Relaxed structures from a DFT study of the midpoint of the slip by 1/3[1-100] on (0001) in a random hcp Ru0.833Ir0.167 alloy

They can include metastable forms and reference structures, such as a clean host or a free molecule. Learned potentials proposed many of the starting structures, and made any amorphous part.

The alloy (Ir12Ru60), relaxed in r2SCAN with the slip held at 50% of its length:
72
Lattice="8.1323 -4.6952 0 0 9.3903 0 0.6777 0.3913 12.9433" pbc="T T T"
Ru 5.435 -1.571 1.081
Ru 8.139 -1.567 1.084
Ru 1.35 0.788 1.079
Ru 4.068 0.794 1.07
Ru 6.782 0.789 1.082
Ru 2.706 3.128 1.08
Ru 5.426 3.132 1.066
Ru 8.125 3.133 1.075
Ru 1.348 5.473 1.078
Ir 4.067 5.469 1.074
Ru 6.784 5.478 1.073
Ir 2.697 7.823 1.072
Ru 8.136 -3.133 3.204
Ir 4.068 -0.78 3.214
Ru 6.794 -0.786 3.206
Ru 2.7 1.577 3.206
Ir 5.429 1.578 3.214
Ru 8.133 1.561 3.209
Ru 1.351 3.908 3.211
Ru 4.065 3.911 3.211
Ru 6.781 3.915 3.208
Ru 2.7 6.247 3.216
Ru 5.436 6.249 3.211
Ru 1.334 8.615 3.206
Ru 4.072 5.465 5.348
Ir 5.438 -1.568 5.371
Ru 8.14 -1.564 5.362
Ru 1.347 0.789 5.36
Ru 4.063 0.797 5.373
Ru 6.786 0.79 5.375
Ru 2.702 3.125 5.352
Ru 5.429 3.133 5.365
Ru 8.124 3.132 5.362
Ru 1.344 5.466 5.352
Ru 6.784 5.474 5.36
Ir 2.695 7.826 5.362
Ru 8.13 -3.129 7.481
Ru 4.068 -0.775 7.509
Ru 6.785 -0.781 7.499
Ru 2.708 1.563 7.48
Ru 5.423 1.569 7.501
Ru 8.125 1.563 7.499
Ru 1.344 3.911 7.488
Ir 4.075 3.91 7.488
Ru 6.782 3.911 7.492
Ir 2.706 6.26 7.509
Ru 5.432 6.257 7.505
Ru 1.348 8.607 7.492
Ru 5.43 -1.563 9.591
Ru 8.115 -1.563 9.588
Ir 1.344 0.77 9.607
Ru 4.075 0.776 9.596
Ru 6.777 0.784 9.59
Ir 2.708 3.129 9.624
Ru 5.444 3.128 9.615
Ru 8.119 3.127 9.594
Ru 1.343 5.479 9.616
Ru 4.088 5.487 9.625
Ru 6.775 5.481 9.592
Ru 2.707 7.834 9.621
Ru 6.105 -2.747 11.898
Ru 2.014 -0.386 11.909
Ir 4.741 -0.386 11.885
Ir 7.472 -0.388 11.906
Ru 0.685 1.952 11.921
Ru 3.391 1.971 11.927
Ru 6.105 1.972 11.911
Ru 2.036 4.3 11.929
Ru 4.745 4.294 11.908
Ru 7.459 4.298 11.918
Ru 3.367 6.633 11.888
Ru 0.675 6.658 11.92

The alloy (Ir12Ru60), relaxed in r2SCAN with the slip held at 50% of its length:
72
Lattice="8.1323 -4.6952 0 0 9.3904 0 -0.6777 -0.3913 12.9428" pbc="T T T"
Ir 7.461 -1.962 1.243
Ru 0.684 0.394 1.232
Ru 6.091 0.402 1.244
Ru 7.45 2.744 1.232
Ru 0.7 5.087 1.24
Ru 2.038 7.433 1.246
Ir 4.723 -1.96 1.254
Ru 3.39 0.403 1.254
Ru 2.049 2.743 1.257
Ru 4.738 2.744 1.258
Ru 3.385 5.075 1.263
Ru 6.087 5.069 1.259
Ru 7.452 -3.529 3.348
Ir 0.681 8.218 3.35
Ru 3.388 -1.17 3.368
Ru 6.09 -1.169 3.367
Ru 2.042 1.177 3.351
Ru 4.739 1.179 3.358
Ir 7.451 1.172 3.357
Ru 0.69 3.523 3.353
Ru 3.39 3.524 3.36
Ru 6.09 3.522 3.359
Ru 2.039 5.866 3.358
Ru 4.739 5.861 3.376
Ru 4.732 -1.963 5.486
Ir 7.455 -1.954 5.488
Ir 0.68 0.388 5.502
Ru 3.389 0.392 5.484
Ru 6.096 0.396 5.488
Ru 2.043 2.749 5.484
Ru 4.742 2.747 5.484
Ru 7.45 2.736 5.506
Ru 0.691 5.09 5.495
Ru 3.389 5.085 5.491
Ru 6.088 5.078 5.493
Ru 2.039 7.427 5.501
Ru 3.378 -1.189 7.64
Ir 6.099 -1.178 7.648
Ru 2.028 1.171 7.638
Ir 4.746 1.187 7.629
Ru 7.465 1.182 7.646
Ru 0.687 3.529 7.644
Ru 3.392 3.533 7.636
Ru 6.1 3.529 7.647
Ru 2.033 5.867 7.645
Ru 4.735 5.862 7.646
Ru 7.452 -3.531 7.655
Ru 0.676 8.208 7.655
Ru 4.734 -1.958 9.769
Ru 7.462 -1.963 9.772
Ru 0.671 0.382 9.781
Ir 3.383 0.388 9.789
Ru 6.105 0.404 9.782
Ir 2.032 2.743 9.776
Ru 7.455 2.738 9.775
Ru 4.753 2.75 9.784
Ru 0.682 5.09 9.776
Ru 3.388 5.089 9.773
Ru 6.103 5.079 9.771
Ru 2.027 7.427 9.781
Ru 7.466 -3.532 11.876
Ru 3.373 -1.18 11.896
Ir 6.116 -1.161 11.885
Ru 2.02 1.168 11.906
Ru 4.752 1.185 11.899
Ru 7.459 1.184 11.873
Ru 0.685 3.526 11.891
Ru 3.389 3.522 11.893
Ru 6.107 3.518 11.884
Ru 2.015 5.869 11.882
Ir 4.741 5.862 11.888
Ru 0.669 8.208 11.876

The alloy (Ir12Ru60), relaxed in r2SCAN with the slip held at 50% of its length:
72
Lattice="8.1323 -4.6952 0 0 9.3904 0 0 -0.7825 12.9432" pbc="T T T"
Ru 6.783 -3.945 1.094
Ru 2.703 -1.558 1.061
Ir 5.403 -1.558 1.105
Ru 1.362 0.769 1.07
Ru 4.054 0.797 1.07
Ru 6.777 0.811 1.071
Ir 0.019 3.128 1.097
Ru 2.719 3.13 1.074
Ru 5.422 3.124 1.065
Ru 1.364 5.492 1.065
Ru 4.058 5.46 1.088
Ru 0 7.824 1.053
Ru 8.119 -3.902 3.366
Ru 4.075 -1.578 3.389
Ru 6.76 -1.568 3.389
Ru 2.729 0.79 3.375
Ru 5.413 0.788 3.38
Ir 8.129 0.782 3.381
Ru 1.378 3.133 3.382
Ru 4.064 3.132 3.387
Ru 6.765 3.138 3.379
Ru 2.723 5.466 3.389
Ru 5.414 5.47 3.396
Ir 1.358 7.828 3.361
Ru 5.411 -2.353 5.487
Ir 1.356 -0.002 5.499
Ru 4.064 -0.003 5.479
Ru 6.772 0.004 5.483
Ru 8.127 2.348 5.503
Ir 0.002 2.352 5.489
Ru 2.721 2.353 5.486
Ru 5.423 2.355 5.477
Ru 1.368 4.698 5.502
Ru 4.066 4.694 5.492
Ru 6.772 4.69 5.49
Ru 2.711 7.035 5.5
Ru 4.054 -1.58 7.616
Ir 6.776 -1.57 7.634
Ru 0 0.773 7.641
Ru 2.705 0.781 7.619
Ir 5.423 0.795 7.615
Ru 1.366 3.139 7.625
Ru 4.07 3.139 7.611
Ru 6.779 3.137 7.624
Ru 0.009 5.488 7.626
Ru 2.711 5.478 7.624
Ru 5.415 5.468 7.62
Ru 1.352 7.818 7.635
Ru 5.411 -2.355 9.764
Ru 1.342 -0.008 9.784
Ir 4.06 -0.003 9.777
Ru 6.788 0.013 9.777
Ru 0.007 2.341 9.775
Ir 2.709 2.356 9.776
Ru 5.431 2.357 9.783
Ru 1.362 4.703 9.777
Ru 4.067 4.697 9.771
Ru 6.78 4.686 9.77
Ru 0.004 7.041 9.78
Ru 2.702 7.037 9.778
Ru 4.053 -1.564 11.906
Ir 6.782 -1.559 11.897
Ru 0.003 0.772 11.913
Ru 2.707 0.78 11.921
Ru 5.423 0.79 11.913
Ru 1.366 3.136 11.914
Ru 4.068 3.131 11.918
Ru 6.779 3.128 11.912
Ru 0.003 5.485 11.901
Ru 2.708 5.479 11.913
Ir 5.418 5.467 11.905
Ru 1.351 7.822 11.907

The alloy (Ir12Ru60), relaxed in r2SCAN with the slip held at 50% of its length:
72
Lattice="8.1323 -4.6952 0 0 9.3904 0 0.6777 -0.3913 12.9432" pbc="T T T"
Ir 5.412 -1.565 1.115
Ir 8.144 -1.565 1.106
Ru 1.361 0.78 1.087
Ru 4.06 0.788 1.103
Ru 6.773 0.793 1.098
Ru 2.717 3.131 1.106
Ru 5.422 3.131 1.092
Ru 8.132 3.132 1.08
Ru 1.361 5.483 1.097
Ru 4.061 5.468 1.105
Ru 6.778 5.466 1.102
Ru 2.707 7.823 1.092
Ru 8.129 -3.139 3.203
Ir 1.352 -0.774 3.207
Ru 4.072 -0.785 3.219
Ru 6.778 -0.772 3.23
Ru 2.718 1.564 3.197
Ru 5.409 1.578 3.198
Ir 8.119 1.567 3.218
Ru 1.38 3.915 3.215
Ru 4.073 3.914 3.197
Ru 6.761 3.921 3.195
Ru 2.719 6.247 3.208
Ru 5.415 6.242 3.214
Ru 6.075 -1.967 5.504
Ir 2.041 0.382 5.516
Ru 4.74 0.387 5.504
Ru 7.456 0.408 5.505
Ir 0.673 2.745 5.496
Ru 3.395 2.748 5.513
Ru 6.099 2.753 5.509
Ru 2.047 5.091 5.522
Ru 4.743 5.086 5.52
Ru 7.443 5.079 5.512
Ru 0.688 7.424 5.53
Ru 3.395 7.425 5.527
Ru 4.735 -1.184 7.616
Ir 7.451 -1.178 7.627
Ru 0.674 1.167 7.636
Ru 3.385 1.177 7.615
Ir 6.1 1.184 7.616
Ru 2.037 3.528 7.625
Ru 4.745 3.527 7.611
Ru 7.459 3.526 7.622
Ru 0.688 5.873 7.629
Ru 3.387 5.869 7.625
Ru 6.096 5.862 7.616
Ru 2.032 8.21 7.635
Ru 6.09 -1.963 9.748
Ru 4.742 5.088 9.743
Ru 7.459 5.077 9.748
Ru 2.022 0.383 9.759
Ir 4.738 0.387 9.768
Ru 7.466 0.404 9.765
Ru 0.683 2.731 9.761
Ir 3.387 2.748 9.761
Ru 6.108 2.751 9.76
Ru 2.039 5.094 9.754
Ru 0.682 7.432 9.753
Ru 3.381 7.427 9.753
Ru 4.725 -1.176 11.907
Ir 7.458 -1.163 11.892
Ru 0.688 1.161 11.905
Ru 3.388 1.172 11.922
Ru 6.1 1.184 11.918
Ru 2.046 3.528 11.909
Ru 4.745 3.521 11.921
Ru 7.46 3.52 11.907
Ru 0.681 5.88 11.905
Ru 3.379 5.869 11.914
Ir 6.093 5.855 11.896
Ru 2.03 8.211 11.909

The alloy (Ir12Ru60), relaxed in r2SCAN with the slip held at 50% of its length:
72
Lattice="8.1323 -4.6952 0 0 9.3904 0 -0.6777 0.3913 12.9434" pbc="T T T"
Ir 5.409 -1.564 1.109
Ru 1.359 0.778 1.088
Ru 4.061 0.793 1.1
Ru 6.772 0.8 1.1
Ir 0.012 3.127 1.101
Ru 2.719 3.13 1.099
Ru 5.42 3.133 1.102
Ru 1.365 5.479 1.088
Ru 4.061 5.468 1.107
Ru 6.778 5.464 1.104
Ru -0.002 7.826 1.083
Ru 2.708 7.822 1.087
Ru 4.064 -0.782 3.236
Ru 6.771 -0.778 3.24
Ru -0.005 1.558 3.226
Ru 2.719 1.571 3.224
Ru 5.418 1.573 3.229
Ru 1.371 3.914 3.232
Ru 4.066 3.914 3.23
Ru 6.771 3.918 3.232
Ir -0.003 6.261 3.235
Ru 2.716 6.253 3.226
Ru 5.416 6.254 3.24
Ir 1.355 8.604 3.22
Ru 5.409 -1.563 5.332
Ru 4.076 0.787 5.322
Ru 6.763 0.783 5.34
Ru 2.726 3.14 5.333
Ru 5.417 3.133 5.326
Ru 1.369 5.477 5.349
Ru 4.066 5.476 5.329
Ru 6.758 5.477 5.341
Ru 2.727 7.815 5.34
Ir 1.365 0.778 5.359
Ir -0.001 3.129 5.352
Ru -0.012 7.826 5.364
Ru 3.373 -0.414 7.637
Ir 6.105 -0.395 7.634
Ru 2.018 1.945 7.64
Ir 4.751 1.976 7.627
Ru 7.47 1.958 7.649
Ru 0.684 4.304 7.647
Ru 3.395 4.327 7.644
Ru 4.739 6.643 7.643
Ru 7.453 -2.746 7.661
Ru 6.103 4.308 7.65
Ru 2.032 6.657 7.654
Ru 0.669 9 7.66
Ru 4.734 -1.178 9.742
Ru 3.387 5.871 9.747
Ru 6.102 5.859 9.746
Ru 7.46 -1.179 9.756
Ru 0.669 1.169 9.76
Ir 3.385 1.17 9.762
Ru 6.11 1.184 9.762
Ir 2.034 3.529 9.758
Ru 4.753 3.53 9.763
Ru 7.455 3.517 9.756
Ru 0.679 5.875 9.755
Ru 2.026 8.213 9.754
Ru 7.464 -2.752 11.879
Ru 3.372 -0.39 11.893
Ir 6.104 -0.381 11.878
Ru 2.032 1.955 11.905
Ru 4.747 1.967 11.899
Ru 7.458 1.964 11.885
Ru 0.689 4.309 11.893
Ru 3.39 4.303 11.897
Ru 6.104 4.3 11.888
Ir 4.739 6.638 11.882
Ru 2.024 6.652 11.885
Ru 0.673 8.996 11.883

The alloy (Ir12Ru60), relaxed in r2SCAN with the slip held at 50% of its length:
72
Lattice="8.1323 -4.6952 0 0 9.3904 0 0 0.7825 12.9435" pbc="T T T"
Ir 5.406 -1.564 1.097
Ru 1.359 0.779 1.065
Ru 4.06 0.792 1.079
Ru 6.771 0.801 1.078
Ir 0.012 3.129 1.085
Ru 2.721 3.131 1.08
Ru 5.419 3.13 1.077
Ru 8.131 3.13 1.063
Ru 1.365 5.482 1.071
Ru 4.062 5.465 1.084
Ru 6.778 5.462 1.08
Ru 2.71 7.824 1.065
Ru 8.13 -3.136 3.217
Ru 4.065 -0.784 3.239
Ru 6.768 -0.777 3.232
Ru 2.722 1.569 3.226
Ru 5.416 1.573 3.231
Ir 8.128 1.565 3.228
Ru 1.375 3.915 3.229
Ru 4.068 3.913 3.234
Ru 6.763 3.918 3.231
Ru 2.716 6.255 3.234
Ru 5.414 6.252 3.239
Ir 1.359 8.606 3.216
Ru 5.411 -1.568 5.354
Ir 1.356 0.781 5.368
Ru 4.065 0.782 5.352
Ru 6.777 0.787 5.36
Ir 0.002 3.135 5.355
Ru 2.722 3.134 5.361
Ru 5.421 3.135 5.363
Ru 8.128 3.128 5.379
Ru 1.363 5.48 5.37
Ru 4.068 5.475 5.365
Ru 6.769 5.474 5.359
Ru 2.713 7.818 5.371
Ru 8.125 -3.134 7.485
Ru 4.059 -0.801 7.466
Ir 6.77 -0.79 7.488
Ru 2.715 1.558 7.472
Ir 5.419 1.571 7.476
Ru 1.374 3.919 7.474
Ru 4.066 3.924 7.46
Ru 6.777 3.926 7.468
Ru 5.414 6.249 7.463
Ru 0.01 6.274 7.48
Ru 2.71 6.263 7.463
Ru 1.351 8.603 7.478
Ru 6.79 -3.152 9.772
Ru 2.702 -0.791 9.782
Ru 5.41 -0.793 9.763
Ru 1.344 1.553 9.778
Ir 4.06 1.568 9.777
Ru 6.785 1.582 9.779
Ru 0.012 3.915 9.77
Ir 2.706 3.926 9.773
Ru 5.432 3.92 9.788
Ru 1.362 6.274 9.788
Ru 4.058 6.259 9.776
Ru 0.002 8.603 9.785
Ir 5.416 -2.358 11.878
Ru 1.352 -0.002 11.883
Ru 4.053 0.003 11.886
Ir 6.78 0.009 11.874
Ru 0.008 2.338 11.875
Ru 2.706 2.347 11.9
Ru 5.424 2.357 11.902
Ru 1.364 4.699 11.89
Ru 4.071 4.692 11.901
Ru 6.779 4.69 11.887
Ru 0.003 7.05 11.884
Ru 2.706 7.042 11.891

The alloy (Ir12Ru60), relaxed in r2SCAN with the slip held at 50% of its length:
72
Lattice="8.1323 -4.6952 0 0 9.3904 0 0.6777 0.3913 12.9433" pbc="T T T"
Ir 5.409 -1.567 1.089
Ir 8.141 -1.569 1.087
Ru 1.361 0.781 1.064
Ru 4.066 0.787 1.079
Ru 6.771 0.797 1.08
Ru 2.718 3.134 1.082
Ru 5.418 3.134 1.075
Ru 8.129 3.13 1.059
Ru 1.36 5.48 1.073
Ru 4.062 5.468 1.081
Ru 6.778 5.468 1.078
Ru 2.713 7.823 1.064
Ru 8.129 -3.137 3.205
Ru 4.067 -0.785 3.217
Ru 6.769 -0.777 3.222
Ru 2.722 1.569 3.201
Ru 5.416 1.575 3.206
Ir 8.129 1.565 3.214
Ru 1.373 3.915 3.215
Ru 4.066 3.914 3.207
Ru 6.765 3.919 3.204
Ru 2.717 6.252 3.208
Ru 5.413 6.252 3.218
Ir 1.359 8.607 3.2
Ru 4.065 0.783 5.349
Ru 5.407 -1.572 5.355
Ir 8.132 -1.561 5.353
Ir 1.357 0.778 5.365
Ru 6.771 0.792 5.356
Ru 2.722 3.14 5.362
Ru 5.42 3.138 5.356
Ru 8.129 3.128 5.379
Ru 1.37 5.482 5.373
Ru 4.069 5.473 5.366
Ru 6.766 5.469 5.362
Ru 2.718 7.816 5.368
Ru 8.131 -3.137 7.505
Ru 4.058 -0.795 7.487
Ir 6.774 -0.783 7.501
Ru 2.707 1.565 7.484
Ir 5.42 1.578 7.491
Ru 8.138 1.571 7.504
Ru 1.36 3.92 7.5
Ru 4.072 3.919 7.492
Ru 6.777 3.915 7.496
Ru 2.714 6.259 7.496
Ru 5.415 6.254 7.491
Ru 1.358 8.601 7.498
Ru 5.408 -1.577 9.599
Ru 8.133 -1.575 9.607
Ru 1.336 0.771 9.599
Ir 4.054 0.772 9.621
Ru 6.791 0.795 9.625
Ir 2.705 3.136 9.613
Ru 8.142 3.133 9.593
Ru 5.439 3.152 9.62
Ru 1.366 5.49 9.598
Ru 4.072 5.482 9.601
Ru 6.777 5.471 9.585
Ru 2.702 7.814 9.597
Ir 6.093 -2.76 11.884
Ru 2.03 -0.395 11.915
Ru 4.723 -0.384 11.904
Ir 7.456 -0.371 11.888
Ru 0.696 1.937 11.904
Ru 3.4 1.96 11.926
Ru 6.1 1.97 11.92
Ru 2.05 4.31 11.917
Ru 4.736 4.297 11.921
Ru 7.459 4.3 11.909
Ru 3.371 6.644 11.917
Ru 0.681 6.663 11.914
